Relaxed point defects in FeAl3Si2 (Pbcn)

Each is one defect in a periodic cell, named by the atoms that it adds and removes. Nearby atoms may have rearranged, and its site needn't be the most stable one. Unless it was free, the lattice is the bulk crystal's, which may come from another functional.

One interstitial O atom (Al48Fe16OSi32), relaxed in PBEsol with the lattice free:
97
Lattice="12.0181 -0.0144 0.0328 -5.9906 5.9987 9.4233 -23.9849 -0.0124 18.8402" pbc="T T T"
Fe -0.003 0.083 2.371
Fe 6.014 0.072 2.366
Si 2.014 1.03 3.24
Si 8.014 1.047 3.258
Al 6.009 -0.015 4.734
Al 2.951 2.903 4.739
Al -3.796 0.742 5.937
Al 2.184 0.716 6.024
Al 0.821 3.756 5.99
Al 6.836 3.759 6.019
Si -0.979 1.935 6.185
Si 5.043 1.925 6.22
Fe -2.983 2.894 7.062
Fe 3.038 2.87 7.111
Si -4.945 1.867 7.938
Si 1 1.923 7.987
Si -3.976 4.932 7.965
Si 2.011 4.927 7.985
Al -8.172 0.752 8.157
Al -2.164 0.756 8.159
Al -0.817 3.771 8.153
Al -6.667 3.641 8.346
Al -9.007 2.992 9.431
Al -2.984 2.992 9.417
Al -5.187 2.22 10.641
Al -11.175 2.208 10.697
Al -3.812 5.215 10.686
Al 2.197 5.208 10.714
Si -8.004 1.037 10.882
Si -2.004 1.054 10.927
Si -0.966 4.042 10.885
Si -6.998 4.067 10.933
Fe -12.018 0.069 11.801
Fe -6.01 0.07 11.762
Fe -8.995 3.078 11.789
Fe -2.993 3.094 11.762
Si -4.052 1.114 12.607
Si -9.966 1.036 12.669
Si -11.008 4.045 12.662
Si -4.999 4.038 12.663
Al -12.815 2.233 12.861
Al -6.818 2.197 12.868
Al -8.188 5.235 12.896
Al -2.147 5.209 12.866
Al -2.979 2.996 14.134
Al -11.908 0.046 14.16
Al -8.98 2.986 14.15
Al -5.993 5.987 14.151
Al -15.85 0.793 15.343
Al -9.758 0.743 15.438
Al -11.155 3.763 15.4
Al -5.16 3.751 15.409
Si -12.951 1.934 15.624
Si -6.959 1.918 15.618
Si -13.992 4.921 15.594
Si -7.979 4.908 15.636
Fe -14.987 2.868 16.469
Fe -8.97 2.88 16.516
Fe -11.979 5.885 16.485
Fe -5.976 5.887 16.516
Si -17.002 1.937 17.369
Si -10.981 1.919 17.4
Si -15.992 4.917 17.372
Si -9.973 4.912 17.385
Al -20.155 0.76 17.58
Al -14.152 0.802 17.627
Al -6.788 3.741 17.617
Al -12.81 3.75 17.576
Al -17.977 -0.006 18.842
Al -20.982 2.996 18.848
Al -14.999 3.005 18.846
Al -11.992 5.965 18.838
Al -23.987 0.003 18.858
Al -5.996 5.973 18.883
Al -23.162 2.218 20.119
Al -17.157 2.202 20.123
Al -15.83 5.207 20.122
Al -9.828 5.202 20.124
Si -19.983 1.05 20.327
Si -13.979 1.036 20.329
Si -18.964 4.025 20.323
Si -12.975 4.022 20.315
Fe -20.981 3.095 21.224
Fe -14.984 3.058 21.205
Si -23.017 4.034 22.075
Si -17 4.028 22.112
Al -20.207 5.268 22.212
Al -24.823 2.206 22.289
Al -18.804 2.207 22.319
Al -14.161 5.196 22.288
Al -14.986 2.984 23.573
Al -11.997 5.954 23.555
O -20.609 5.548 24.021
Si -25.984 4.922 25.004
Si -19.902 4.799 25.407
Fe -23.949 5.893 25.891
Fe -17.971 5.853 25.959
